Relaxed structures from a DFT study of Hf(NEt2)4 adsorbed on bare Cu2O(111)

They can include metastable forms and reference structures, such as a clean host or a free molecule. Learned potentials proposed many of the starting structures, and made any amorphous part.

A slab (C16Cu64H40HfN4O32), relaxed in r2SCAN+rVV10 with the first 48 atoms held:
157
Lattice="11.9648 0 0 -5.9824 10.3618 0 0 0 33" pbc="T T F"
O 3.5 1.739 5
O 9.482 1.739 5
O 0.509 6.92 5
O 6.491 6.92 5
Cu -1.04 2.603 5.627
Cu 4.942 2.603 5.627
Cu -4.031 7.784 5.627
Cu 1.951 7.784 5.627
Cu 3.378 0.077 5.687
Cu 9.361 0.077 5.687
Cu 2.124 2.662 5.716
Cu 8.107 2.662 5.716
Cu 0.387 5.258 5.687
Cu 6.369 5.258 5.687
Cu -0.867 7.843 5.716
Cu 5.116 7.843 5.716
O 0.505 3.472 6.111
O 6.487 3.472 6.111
O -2.486 8.653 6.111
O 3.496 8.653 6.111
Cu -2.011 4.684 6.224
Cu 3.971 4.684 6.224
Cu -5.002 9.865 6.224
Cu 0.98 9.865 6.224
O -0.15 0.395 7.472
O 5.833 0.395 7.472
O -3.141 5.576 7.472
O 2.841 5.576 7.472
Cu 0.05 3.676 7.914
Cu 6.032 3.676 7.914
Cu -2.941 8.857 7.914
Cu 3.041 8.857 7.914
Cu 1.334 1.229 8.211
Cu 4.325 1.218 8.158
Cu 7.316 1.229 8.211
Cu 10.307 1.218 8.158
Cu -1.658 6.41 8.211
Cu 1.334 6.399 8.158
Cu 4.325 6.41 8.211
Cu 7.316 6.399 8.158
Cu 2.772 3.872 8.253
Cu 8.754 3.872 8.253
Cu -0.219 9.053 8.253
Cu 5.763 9.053 8.253
O 2.842 2.11 8.836
O 8.824 2.11 8.836
O -0.149 7.291 8.836
O 5.833 7.291 8.836
O 5.64 3.647 9.74
O 2.722 9.158 9.734
O -0.203 3.874 9.752
O -3.086 8.998 9.771
Cu -1.791 4.675 10.305
Cu -0.165 2.144 10.422
Cu 7.115 4.558 10.408
Cu 4.248 4.706 10.371
Cu 1.297 4.785 10.371
Cu -3.238 7.247 10.372
Cu 2.79 7.447 10.439
Cu -4.623 9.851 10.376
Cu 4.256 9.949 10.417
Cu 2.83 1.881 10.649
Cu 5.727 1.985 10.597
Cu 8.807 2.194 10.648
Cu -1.615 9.803 10.621
Cu 1.265 9.94 10.594
Cu 5.74 7.168 10.653
Cu -0.039 7.313 10.659
O -0.158 0.385 10.998
O 8.607 5.492 10.958
O 2.795 5.694 10.994
O 5.786 0.329 11.472
O 2.758 1.668 12.479
O 8.828 2.339 12.465
O 5.659 7.078 12.48
O 0.115 7.262 12.492
Cu -2.341 5.598 12.554
Cu 8.907 0.49 12.707
Cu 7.114 3.009 12.741
Cu 2.85 4.809 12.676
Cu 1.359 2.806 12.818
Cu -1.538 3.199 12.776
Cu 5.517 5.274 12.834
Cu 0.08 5.448 12.847
Cu 7.303 7.856 12.831
Cu -3.274 10.206 12.798
Cu 6.078 10.155 12.76
Cu 4.187 2.745 12.917
Cu -1.575 7.903 12.862
Cu 1.571 8.325 12.852
Cu 4.302 8.259 12.86
Cu 6.346 0.287 13.283
O 0.008 3.765 13.506
O -3.127 8.535 13.502
O 5.611 3.629 13.559
O 2.967 9.251 13.655
H 2.445 5.722 14.412
H 6.136 9.899 14.421
H 10.751 0.771 14.498
H 4.056 0.611 14.69
H 8.531 2.26 14.68
H 3.835 6.747 14.78
C 11.404 0.157 15.134
H -0.466 6.524 15.118
N 6.725 0.16 15.2
H 0.963 1.681 15.165
C 2.988 6.244 15.265
H -0.569 8.878 15.283
H 6.146 2.215 15.373
H 0.402 5.027 15.48
H 5.987 7.238 15.46
C 4.235 0.259 15.714
C 8.25 2.079 15.718
H 4.234 4.541 15.656
H -4.736 8.461 15.719
C 6.847 1.507 15.825
Hf 2.562 9.263 15.824
C -0.443 9.84 15.794
C 0.398 1.078 15.881
C -0.009 5.936 15.921
N 2.143 7.254 15.86
N 4.636 9.618 15.891
H -2.582 9.972 15.986
H 9.023 1.437 16.167
H 8.311 3.032 16.248
C 3.518 5.164 16.198
C 6.433 7.896 16.212
H 4.233 1.13 16.372
H 1.11 0.52 16.49
H -0.159 1.76 16.527
H 2.72 4.517 16.566
H -0.807 5.637 16.606
C 1.034 6.748 16.667
C 5.379 8.799 16.848
H 6.567 1.414 16.883
H -0.232 9.631 16.855
H 6.901 7.269 16.974
H 4.024 5.613 17.058
H 0.547 7.609 17.13
H 4.655 8.174 17.381
H 1.416 6.144 17.503
H 5.849 9.422 17.623
N 2.346 9.627 17.893
H 10.532 0.972 18.12
H 8.08 1.353 18.052
H 2.62 7.589 18.318
C 8.478 0.523 18.632
C 2.424 8.518 18.853
C 9.919 0.865 19.015
H 0.286 8.207 19.121
H 7.868 0.497 19.544
H 3.292 8.656 19.514
H 10.371 0.093 19.639
H 9.952 1.804 19.573
C 1.183 8.334 19.728
H 1.296 7.449 20.359
H 1.018 9.186 20.389

A slab (C16Cu64H40HfN4O32), relaxed in r2SCAN+rVV10 with the first 48 atoms held:
157
Lattice="11.9648 0 0 -5.9824 10.3618 0 0 0 33" pbc="T T F"
O 3.5 1.739 5
O 9.482 1.739 5
O 0.509 6.92 5
O 6.491 6.92 5
Cu -1.04 2.603 5.627
Cu 4.942 2.603 5.627
Cu -4.031 7.784 5.627
Cu 1.951 7.784 5.627
Cu 3.378 0.077 5.687
Cu 9.361 0.077 5.687
Cu 2.124 2.662 5.716
Cu 8.107 2.662 5.716
Cu 0.387 5.258 5.687
Cu 6.369 5.258 5.687
Cu -0.867 7.843 5.716
Cu 5.116 7.843 5.716
O 0.505 3.472 6.111
O 6.487 3.472 6.111
O -2.486 8.653 6.111
O 3.496 8.653 6.111
Cu -2.011 4.684 6.224
Cu 3.971 4.684 6.224
Cu -5.002 9.865 6.224
Cu 0.98 9.865 6.224
O -0.15 0.395 7.472
O 5.833 0.395 7.472
O -3.141 5.576 7.472
O 2.841 5.576 7.472
Cu 0.05 3.676 7.914
Cu 6.032 3.676 7.914
Cu -2.941 8.857 7.914
Cu 3.041 8.857 7.914
Cu 1.334 1.229 8.211
Cu 4.325 1.218 8.158
Cu 7.316 1.229 8.211
Cu 10.307 1.218 8.158
Cu -1.658 6.41 8.211
Cu 1.334 6.399 8.158
Cu 4.325 6.41 8.211
Cu 7.316 6.399 8.158
Cu 2.772 3.872 8.253
Cu 8.754 3.872 8.253
Cu -0.219 9.053 8.253
Cu 5.763 9.053 8.253
O 2.842 2.11 8.836
O 8.824 2.11 8.836
O -0.149 7.291 8.836
O 5.833 7.291 8.836
O 5.673 3.817 9.737
O -0.053 4.011 9.745
O -3.332 8.986 9.731
O 2.844 8.957 9.765
Cu 5.681 2.057 10.337
Cu 1.278 9.803 10.294
Cu 7.212 4.642 10.38
Cu -1.624 4.756 10.382
Cu -3.26 7.257 10.383
Cu -1.811 9.801 10.408
Cu 4.298 9.94 10.387
Cu -4.758 9.983 10.378
Cu -0.1 2.3 10.46
Cu 4.254 4.688 10.593
Cu 1.42 4.805 10.56
Cu 2.859 7.288 10.602
Cu 2.82 2.05 10.665
Cu 9.023 2.173 10.652
Cu 5.772 7.117 10.658
Cu -0.083 7.412 10.657
O 5.716 0.293 10.927
O -0.245 0.558 11.04
O 8.751 5.501 10.97
O 2.853 5.614 11.426
Cu 6.774 0.647 12.45
O 2.828 1.938 12.499
O 9.289 2.292 12.473
O 5.756 6.979 12.498
O -0.043 7.622 12.481
Cu -1.217 3.446 12.624
Cu 4.512 2.684 12.726
Cu 5.925 5.165 12.749
Cu 6.089 10.094 12.726
Cu 2.656 0.117 12.778
Cu 7.591 2.888 12.823
Cu -2.726 5.696 12.771
Cu -1.776 8.152 12.793
Cu 4.412 8.195 12.839
Cu 1.547 8.544 12.785
Cu 9.155 0.506 12.893
Cu 1.437 3.094 12.869
Cu -0.053 5.836 12.929
Cu 7.262 7.929 12.921
Cu 2.592 5.483 13.278
O 6.003 3.472 13.388
O -3.28 8.826 13.52
O 3.076 9.194 13.527
O 0.15 4.165 13.692
H 0.349 0.771 14.386
H -2.6 5.613 14.439
H -0.906 1.991 14.62
H -2.151 3.877 14.723
H 4.661 4.868 14.824
H 3.585 3.503 14.993
H 3.63 7.23 15.005
H 1.087 7.553 14.967
H 3.225 1.24 15.193
C -0.174 1.401 15.185
N 2.638 5.359 15.242
H 7.528 4.198 15.304
C -2.37 4.792 15.28
C 3.83 4.479 15.43
H -3.774 10.202 15.537
H 4.314 10.251 15.513
C 2.946 6.735 15.708
H -2.861 7.521 15.728
H -1.163 7.963 15.653
N 0.757 2.297 15.822
Hf 0.696 4.368 15.803
C 1.693 7.563 15.881
C 2.694 0.707 15.989
C 8.259 4.627 15.994
N -1.246 5.199 16.027
C 11.047 0.431 16.096
H 1.938 8.605 16.093
C -1.947 7.595 16.321
H 7.86 5.574 16.359
H 5.735 10.055 16.54
H 3.439 0.333 16.695
C 1.717 1.63 16.702
H 3.482 6.694 16.661
H 1.078 7.181 16.7
H 5.154 3.519 16.788
H 8.38 3.95 16.844
C 4.359 4.266 16.843
H 10.544 0.972 16.902
C -1.55 6.278 16.972
H -2.118 8.35 17.091
H 2.273 2.407 17.227
H 4.794 5.171 17.269
H 1.19 1.065 17.484
H 3.59 3.904 17.524
H -0.665 6.424 17.587
H -2.346 5.964 17.659
N 0.99 4.603 17.86
H -0.525 3.171 17.952
H 2.569 5.93 18.088
C -0.003 3.849 18.636
C 1.849 5.407 18.715
H -0.782 4.52 19.031
H 0.642 7.206 19.007
H 2.453 4.759 19.37
H 1.388 2.395 19.466
C 1.148 6.441 19.599
C 0.56 3.025 19.793
H -0.221 2.378 20.197
H 1.885 6.944 20.228
H 0.408 5.985 20.259
H 0.919 3.654 20.61

The free adsorbate (C16H40HfN4), relaxed in r2SCAN+rVV10:
61
C16H40HfN4
Hf -0.135 0.149 0.003
C 0.351 -3.903 -0.617
C -0.123 -2.668 -1.38
N -0.827 -1.694 -0.561
C -2.065 -2.175 0.036
C -3.136 -2.576 -0.975
H 0.97 -3.611 0.235
H -0.485 -4.494 -0.239
H 0.944 -4.551 -1.267
H 0.751 -2.173 -1.815
H -0.742 -2.989 -2.231
H -1.881 -3.023 0.714
H -2.463 -1.378 0.68
H -3.323 -1.767 -1.684
H -2.836 -3.457 -1.544
H -4.072 -2.817 -0.466
C -0.044 -1.828 3.442
C 0.708 -0.802 2.6
N -0.123 0.251 2.031
C -0.793 1.116 2.984
C 0.158 1.929 3.859
H 0.627 -2.626 3.766
H -0.857 -2.271 2.864
H -0.472 -1.373 4.337
H 1.536 -0.38 3.19
H 1.198 -1.334 1.767
H -1.471 0.541 3.633
H -1.429 1.797 2.412
H 0.847 2.506 3.238
H 0.75 1.29 4.516
H -0.401 2.621 4.491
C 4.034 -0.554 -0.18
C 3.02 0.564 0.042
N 1.768 0.375 -0.666
C 1.85 0.361 -2.122
C 2.401 1.64 -2.747
H 3.599 -1.521 0.083
H 4.359 -0.604 -1.221
H 4.922 -0.395 0.435
H 3.482 1.527 -0.223
H 2.786 0.631 1.109
H 0.832 0.197 -2.514
H 2.436 -0.499 -2.481
H 3.444 1.802 -2.47
H 2.353 1.582 -3.836
H 1.824 2.508 -2.422
C 0.095 3.5 -0.06
C -1.002 2.999 -0.988
N -1.375 1.621 -0.704
C -2.71 1.287 -1.181
C -2.827 1.184 -2.7
H 0.378 4.524 -0.311
H 0.992 2.879 -0.138
H -0.241 3.48 0.979
H -1.89 3.64 -0.866
H -0.679 3.131 -2.033
H -3.428 2.036 -0.811
H -3.015 0.332 -0.742
H -3.845 0.918 -2.996
H -2.148 0.415 -3.076
H -2.575 2.129 -3.183

A slab (C16Cu64H40HfN4O32), relaxed in r2SCAN+rVV10 with the first 48 atoms held:
157
Lattice="11.9648 0 0 -5.9824 10.3618 0 0 0 33" pbc="T T F"
O 3.5 1.739 5
O 9.482 1.739 5
O 0.509 6.92 5
O 6.491 6.92 5
Cu -1.04 2.603 5.627
Cu 4.942 2.603 5.627
Cu -4.031 7.784 5.627
Cu 1.951 7.784 5.627
Cu 3.378 0.077 5.687
Cu 9.361 0.077 5.687
Cu 2.124 2.662 5.716
Cu 8.107 2.662 5.716
Cu 0.387 5.258 5.687
Cu 6.369 5.258 5.687
Cu -0.867 7.843 5.716
Cu 5.116 7.843 5.716
O 0.505 3.472 6.111
O 6.487 3.472 6.111
O -2.486 8.653 6.111
O 3.496 8.653 6.111
Cu -2.011 4.684 6.224
Cu 3.971 4.684 6.224
Cu -5.002 9.865 6.224
Cu 0.98 9.865 6.224
O -0.15 0.395 7.472
O 5.833 0.395 7.472
O -3.141 5.576 7.472
O 2.841 5.576 7.472
Cu 0.05 3.676 7.914
Cu 6.032 3.676 7.914
Cu -2.941 8.857 7.914
Cu 3.041 8.857 7.914
Cu 1.334 1.229 8.211
Cu 4.325 1.218 8.158
Cu 7.316 1.229 8.211
Cu 10.307 1.218 8.158
Cu -1.658 6.41 8.211
Cu 1.334 6.399 8.158
Cu 4.325 6.41 8.211
Cu 7.316 6.399 8.158
Cu 2.772 3.872 8.253
Cu 8.754 3.872 8.253
Cu -0.219 9.053 8.253
Cu 5.763 9.053 8.253
O 2.842 2.11 8.836
O 8.824 2.11 8.836
O -0.149 7.291 8.836
O 5.833 7.291 8.836
O -0.308 3.78 9.748
O 2.783 9.045 9.747
O -3.393 9.179 9.706
O 5.834 3.792 9.761
Cu 1.248 4.649 10.286
Cu 2.824 7.285 10.337
Cu 5.789 2.064 10.419
Cu 4.33 4.643 10.422
Cu -1.748 4.759 10.397
Cu 7.295 4.754 10.394
Cu -3.333 7.477 10.44
Cu -1.829 9.93 10.369
Cu 1.274 9.868 10.446
Cu -4.864 9.995 10.517
Cu -0.323 2.12 10.606
Cu 2.637 2.262 10.648
Cu -0.366 7.414 10.643
Cu 4.231 9.896 10.562
Cu 8.793 2.029 10.661
Cu 5.708 7.215 10.65
O 2.787 5.516 10.909
O -3.206 5.728 11.015
O 5.708 0.325 11.054
O 11.633 0.423 11.387
Cu 1.779 5.966 12.437
O -0.664 7.616 12.447
O 8.776 2 12.498
O 2.472 2.503 12.468
O 5.612 7.14 12.473
Cu 3.978 8.014 12.732
Cu 7.102 8.246 12.685
Cu -2.198 8.584 12.747
Cu 8.687 0.18 12.801
Cu 5.036 0.672 12.763
Cu 4.203 3.084 12.769
Cu -1.841 3.217 12.841
Cu 0.966 3.508 12.849
Cu 8.431 5.199 12.808
Cu 5.773 5.328 12.773
Cu 2.431 0.699 12.854
Cu 7.238 2.925 12.876
Cu 1.013 8.238 12.877
Cu -0.578 5.848 12.956
Cu 5.7 10.359 13.219
O 5.742 3.683 13.518
O 2.566 8.874 13.491
O -0.525 4.187 13.62
O -3.647 9.363 13.575
H 4.786 1.093 14.397
H -3.133 5.677 14.505
H 7.247 6.53 14.593
H -1.154 9.656 14.718
H 0.549 1.847 14.818
H 5.211 7.587 14.772
H 9.948 1.729 14.883
H -1.236 7.271 14.964
N 5.962 10.202 15.143
C 4.773 0.265 15.225
C 8.108 6.226 15.208
H 6.918 0.241 15.349
H 2.593 2.894 15.362
H 3.9 9.686 15.355
H 4.344 3.045 15.539
C -0.009 1.277 15.571
H 7.013 4.437 15.69
N -3.205 7.399 15.716
C 10.586 1.914 15.755
C 5.085 7.958 15.792
Hf -3.982 9.328 15.758
C 4.862 9.457 15.823
N 3.542 0.353 15.943
H -1.258 2.993 15.857
C -1.765 7.282 15.938
C 6.07 0.482 15.997
C 3.415 2.857 16.084
H -1.448 5.149 16.162
C 7.607 5.191 16.215
H 4.224 7.439 16.22
H 6.182 1.515 16.33
H 5.955 7.672 16.395
H 0.552 1.399 16.509
H -1.431 8.19 16.454
H 10.066 1.534 16.636
H 8.422 4.697 16.741
C -1.271 6.069 16.719
C 3.438 1.521 16.82
H 3.28 3.677 16.794
H -0.191 6.153 16.859
H 4.799 9.775 16.866
H 0.124 10.189 16.871
H 6.972 5.682 16.956
H 2.526 1.406 17.41
H 4.258 1.523 17.55
H -1.744 5.99 17.7
N -4.435 9.317 17.809
H 0.141 0.487 18.05
H -3.174 7.667 18.069
H -1.723 9.653 18.439
C -3.547 8.504 18.657
H 5.01 8.655 18.701
C -5.329 10.1 18.654
C -2.36 9.272 19.239
H 1.228 0.311 19.4
C 5.569 9.287 19.394
H -4.117 8.054 19.48
H -2.68 10.122 19.844
H -1.759 8.619 19.878
H 4.866 9.958 19.893
H 5.998 8.641 20.16

A slab (C16Cu64H40HfN4O32), relaxed in r2SCAN+rVV10 with the first 48 atoms held:
157
Lattice="11.9648 0 0 -5.9824 10.3618 0 0 0 33" pbc="T T F"
O 3.5 1.739 5
O 9.482 1.739 5
O 0.509 6.92 5
O 6.491 6.92 5
Cu -1.04 2.603 5.627
Cu 4.942 2.603 5.627
Cu -4.031 7.784 5.627
Cu 1.951 7.784 5.627
Cu 3.378 0.077 5.687
Cu 9.361 0.077 5.687
Cu 2.124 2.662 5.716
Cu 8.107 2.662 5.716
Cu 0.387 5.258 5.687
Cu 6.369 5.258 5.687
Cu -0.867 7.843 5.716
Cu 5.116 7.843 5.716
O 0.505 3.472 6.111
O 6.487 3.472 6.111
O -2.486 8.653 6.111
O 3.496 8.653 6.111
Cu -2.011 4.684 6.224
Cu 3.971 4.684 6.224
Cu -5.002 9.865 6.224
Cu 0.98 9.865 6.224
O -0.15 0.395 7.472
O 5.833 0.395 7.472
O -3.141 5.576 7.472
O 2.841 5.576 7.472
Cu 0.05 3.676 7.914
Cu 6.032 3.676 7.914
Cu -2.941 8.857 7.914
Cu 3.041 8.857 7.914
Cu 1.334 1.229 8.211
Cu 4.325 1.218 8.158
Cu 7.316 1.229 8.211
Cu 10.307 1.218 8.158
Cu -1.658 6.41 8.211
Cu 1.334 6.399 8.158
Cu 4.325 6.41 8.211
Cu 7.316 6.399 8.158
Cu 2.772 3.872 8.253
Cu 8.754 3.872 8.253
Cu -0.219 9.053 8.253
Cu 5.763 9.053 8.253
O 2.842 2.11 8.836
O 8.824 2.11 8.836
O -0.149 7.291 8.836
O 5.833 7.291 8.836
O -0.339 3.692 9.738
O -3.232 9.126 9.742
O 5.75 3.854 9.754
O 2.92 9.088 9.763
Cu 2.771 7.325 10.332
Cu 5.804 2.114 10.4
Cu 1.138 4.621 10.371
Cu -1.766 4.67 10.413
Cu 4.207 4.696 10.358
Cu 7.242 4.736 10.428
Cu -3.187 7.397 10.421
Cu -1.692 9.915 10.416
Cu 1.404 9.907 10.461
Cu -0.232 2.05 10.636
Cu 5.933 7.329 10.645
Cu -0.078 7.381 10.647
Cu 4.388 9.91 10.588
Cu -4.682 9.959 10.566
Cu 8.764 2.086 10.663
Cu 2.746 2.216 10.655
O 2.642 5.553 10.893
O -3.223 5.648 11.039
O 5.828 0.366 11.053
O -0.145 0.367 11.453
O 8.655 2.111 12.498
O 2.715 2.378 12.483
O -0.005 7.438 12.468
O 6.091 7.369 12.463
Cu 3.415 5.999 12.558
Cu -4.261 8.282 12.701
Cu 8.809 0.297 12.789
Cu 2.893 0.581 12.847
Cu 5.516 0.956 12.804
Cu 7.112 3.041 12.842
Cu -1.813 3.156 12.776
Cu 1.105 3.21 12.789
Cu -0.207 5.639 12.784
Cu 1.656 8.141 12.844
Cu -1.59 8.327 12.798
Cu 4.28 3.272 12.869
Cu 5.839 5.602 12.874
Cu -2.814 5.869 12.852
Cu 4.477 8.186 12.863
Cu -5.709 10.359 13.254
O -0.371 3.987 13.473
O 5.772 3.975 13.612
O 3.047 9.033 13.556
O -2.956 9.27 13.617
H 5.365 1.263 14.467
H -2.301 5.686 14.521
H 8.025 6.53 14.5
H -0.567 9.792 14.614
H 10.613 1.626 14.784
H 6.054 7.469 14.797
H 1.199 1.797 14.999
H -0.556 7.111 14.971
C 5.374 0.355 15.205
C -3.099 6.216 15.157
N -5.351 10.139 15.167
H 7.525 0.297 15.293
H 4.576 9.485 15.292
H 3.181 2.931 15.528
H 7.801 4.361 15.472
C 0.578 1.188 15.667
C -0.819 1.789 15.729
H 4.926 3.12 15.686
N -2.498 7.372 15.756
C 5.862 7.844 15.804
Hf -3.307 9.309 15.787
C 5.531 9.323 15.801
H -0.748 2.868 15.875
C -1.054 7.248 15.95
N 4.164 0.38 15.967
C 6.688 0.506 15.965
C 8.305 5.124 16.073
C 4.015 2.875 16.235
H 5.028 7.265 16.207
H -0.676 8.2 16.339
H 6.815 1.513 16.366
H -0.77 5.147 16.41
H 6.728 7.631 16.445
H 10.545 1.361 16.533
H 1.036 1.259 16.664
H 9.088 4.652 16.665
H 7.573 5.56 16.756
H 5.39 9.641 16.836
H 0.743 10.156 16.794
C 4.071 1.507 16.901
C -0.589 6.121 16.867
H 3.869 3.652 16.991
H 0.489 6.203 17.03
H 3.175 1.351 17.503
H 4.916 1.483 17.605
H -1.096 6.159 17.833
N -3.805 9.404 17.817
H -1.897 8.55 17.904
H 0.435 0.143 18.132
C -2.739 8.733 18.576
H 5.866 8.111 18.691
C -4.851 9.889 18.699
H -3.06 7.732 18.908
C 6.327 8.789 19.412
H 1.552 0.203 19.458
H 4.081 0.157 19.491
C -2.186 9.504 19.774
H 5.537 9.223 20.03
H 6.969 8.194 20.064
H -1.298 8.993 20.152
H -2.9 9.567 20.596
